Relaxed structures from a DFT study of these cases:
- an inhibitor layer of butylphosphonic acid (bound by BuPO3H2 → PC4H10O3* + ½ H2) on bare Cu(111)
- a full inhibitor layer of butylphosphonic acid (bound by BuPO3H2 → PC4H10O3* + ½ H2) on bare Cu(111)

They can include metastable forms and reference structures, such as a clean host or a free molecule. Learned potentials proposed many of the starting structures, and made any amorphous part.

A slab (C28Cu108H70O21P7), relaxed in r2SCAN+rVV10 with the first 54 atoms held:
234
Lattice="13.0813 0 0 -6.5407 11.3288 0 0 0 27.5" pbc="T T F"
Cu 2.907 0 6
Cu 7.267 0 6
Cu 11.628 0 6
Cu 0.727 1.259 6
Cu 5.087 1.259 6
Cu 9.448 1.259 6
Cu -1.454 2.518 6
Cu 2.907 2.518 6
Cu 7.267 2.518 6
Cu 0.727 3.776 6
Cu 5.087 3.776 6
Cu 9.448 3.776 6
Cu -1.454 5.035 6
Cu 2.907 5.035 6
Cu 7.267 5.035 6
Cu -3.634 6.294 6
Cu 0.727 6.294 6
Cu 5.087 6.294 6
Cu -1.454 7.553 6
Cu 2.907 7.553 6
Cu 7.267 7.553 6
Cu -3.634 8.811 6
Cu 0.727 8.811 6
Cu 5.087 8.811 6
Cu -5.814 10.07 6
Cu -1.453 10.07 6
Cu 2.907 10.07 6
Cu 1.454 0 8.055
Cu 5.814 0 8.055
Cu 10.174 0 8.055
Cu -0.727 1.259 8.055
Cu 3.634 1.259 8.055
Cu 7.994 1.259 8.055
Cu 1.454 2.518 8.055
Cu 5.814 2.518 8.055
Cu 10.174 2.518 8.055
Cu -0.727 3.776 8.055
Cu 3.634 3.776 8.055
Cu 7.994 3.776 8.055
Cu -2.907 5.035 8.055
Cu 1.454 5.035 8.055
Cu 5.814 5.035 8.055
Cu -0.727 6.294 8.055
Cu 3.634 6.294 8.055
Cu 7.994 6.294 8.055
Cu -2.907 7.553 8.055
Cu 1.454 7.553 8.055
Cu 5.814 7.553 8.055
Cu -5.087 8.811 8.055
Cu -0.727 8.811 8.055
Cu 3.634 8.811 8.055
Cu -2.907 10.07 8.055
Cu 1.454 10.07 8.055
Cu 5.814 10.07 8.055
Cu 4.35 0.005 10.132
Cu 2.201 1.24 10.113
Cu 10.883 1.25 10.08
Cu -0.015 2.502 10.079
Cu 4.35 2.484 10.103
Cu 8.721 2.513 10.141
Cu 2.16 3.747 10.104
Cu 6.56 3.754 10.11
Cu 10.9 3.761 10.142
Cu 0.001 5.014 10.117
Cu 4.348 5.024 10.078
Cu 8.716 5.005 10.087
Cu -2.186 6.278 10.094
Cu 2.15 6.292 10.133
Cu 6.523 6.274 10.111
Cu -0.011 7.527 10.087
Cu 4.358 7.511 10.118
Cu 8.705 7.553 10.078
Cu -2.196 8.811 10.073
Cu 2.187 8.786 10.089
Cu 6.523 8.804 10.146
Cu 4.349 10.041 10.09
Cu 0.009 10.074 10.087
Cu 2.168 11.316 10.08
Cu 6.538 11.293 10.074
Cu 6.532 1.252 10.168
Cu -4.38 10.059 10.157
Cu 0.751 1.215 12.017
Cu 5.089 3.754 12.03
Cu -3.619 6.294 12.035
Cu 5.052 11.265 12.031
Cu 9.436 1.207 12.097
Cu 11.628 2.461 12.133
Cu 0.692 3.71 12.14
Cu 2.879 5.031 12.07
Cu 7.261 5.003 12.122
Cu -1.46 5.054 12.144
Cu -1.447 7.568 12.082
Cu 7.246 7.554 12.106
Cu -3.619 8.776 12.127
Cu 0.716 8.784 12.079
Cu 5.057 8.757 12.144
Cu 2.872 10.022 12.088
Cu -1.403 10.06 12.065
Cu 2.897 2.527 12.162
Cu 7.267 2.537 12.199
Cu 9.508 3.75 12.206
Cu 5.075 6.203 12.191
Cu 0.719 6.292 12.21
Cu 2.869 7.53 12.176
Cu 7.235 10.038 12.25
Cu -3.63 11.315 12.187
Cu 0.73 11.269 12.182
Cu 5.101 1.253 12.252
O 8.178 6.055 13.694
O 11.713 0.839 13.792
O 8.663 0.259 13.877
O 4.07 8.401 13.932
O -0.263 5.973 14.017
O 7.573 2.526 14.14
O 3.13 3.189 14.094
O 0.168 3.479 14.147
O -2.923 8.61 14.066
O -3.728 11.031 14.127
O 5.003 1.492 14.337
O 9.883 4.287 14.258
O 4.918 6.03 14.275
O 6.723 10.21 14.289
P 12.62 0.162 14.82
P 8.353 1.426 14.833
H 0.491 2.114 14.827
H 2.351 4.387 14.812
P 9.031 5.43 14.82
P -2.992 9.933 14.849
H 5.087 0.053 14.85
P 0.252 4.827 14.877
H -2.981 7.34 14.863
P 4.751 7.418 14.894
H 6.396 8.871 14.909
P 4.204 2.593 15.015
H 9.886 2.908 14.974
H 5.07 4.629 14.999
O -1.512 10.407 15.131
O 0.629 1.205 15.25
O 1.764 5.061 15.277
O 6.16 7.969 15.321
O 9.681 2.033 15.431
O -3.129 6.523 15.449
O 5.134 3.76 15.506
H 7.297 4.176 15.801
H 6.711 0.16 15.967
H 4.378 10.397 16.011
H 2.817 6.889 16.109
H 2.659 1.28 16.178
H -1.643 4.389 16.162
C 7.968 4.952 16.17
H -4.581 8.899 16.227
C 7.487 0.849 16.292
C 5.161 11.105 16.305
C -0.642 4.734 16.429
H 7.36 5.846 16.361
C 3.781 7.316 16.396
C -3.742 9.57 16.438
C 3.377 2.036 16.503
H 11.194 0.703 16.583
H 6.986 1.739 16.689
H 3.602 8.343 16.73
H 2.784 2.903 16.819
H -0.76 5.751 16.816
H -4.17 10.498 16.826
H 0.303 2.866 16.995
H -2.205 8.143 16.986
H 2.249 10.605 16.999
H 4.707 5.502 17.122
H 9.232 3.578 17.247
H 6.465 9.621 17.19
C 8.317 0.184 17.389
H 4.772 0.639 17.381
C 8.682 4.504 17.443
C -0.004 3.806 17.464
C 4.425 6.487 17.508
C -2.793 8.935 17.457
C 6 10.572 17.464
H 9.125 0.849 17.708
C 4.225 1.542 17.669
H -6.264 11.274 17.673
H 9.422 5.252 17.751
H 5.353 6.97 17.839
H -2.077 9.687 17.804
H 4.979 2.294 17.932
H 0.91 4.268 17.854
H 11.261 2.948 18.215
H 6.903 3.594 18.233
H 0.081 10.512 18.239
H 2.545 5.875 18.329
H -4.286 7.631 18.271
H 4.336 9.703 18.506
H 2.586 0.521 18.617
C -0.952 3.485 18.614
C 7.697 4.265 18.582
C -3.547 8.352 18.645
C 0.894 11.161 18.582
C 3.488 6.296 18.695
C 5.17 10.378 18.726
H 7.2 5.21 18.833
H 6.958 0.749 18.948
C 3.357 1.252 18.891
H 11.256 0.006 19.009
H -1.344 4.415 19.042
H 3.241 7.272 19.129
H -4.117 9.146 19.141
H 2.817 2.165 19.167
H -2.073 6.855 19.163
H 0.117 1.725 19.29
H 4.33 4.407 19.342
H 2.087 9.542 19.394
H 8.823 2.713 19.591
C -2.62 7.673 19.642
H 6.419 8.856 19.63
C -0.286 2.654 19.702
C 1.642 10.485 19.722
C 8.364 3.68 19.819
C 4.081 5.386 19.762
H -1.881 11.131 19.843
C 5.985 9.826 19.886
H -1.88 8.376 20.034
C 4.148 0.737 20.084
H 6.81 10.498 20.14
H 2.449 11.119 20.097
H 0.544 3.199 20.159
H 9.154 4.339 20.187
H 5.001 5.809 20.174
H 4.91 1.459 20.391
H -0.989 2.391 20.495
H -3.169 7.258 20.489
H 7.649 3.527 20.63
H 3.386 5.228 20.59
H 0.974 10.265 20.558
H 5.373 9.695 20.781
H 3.499 0.551 20.942
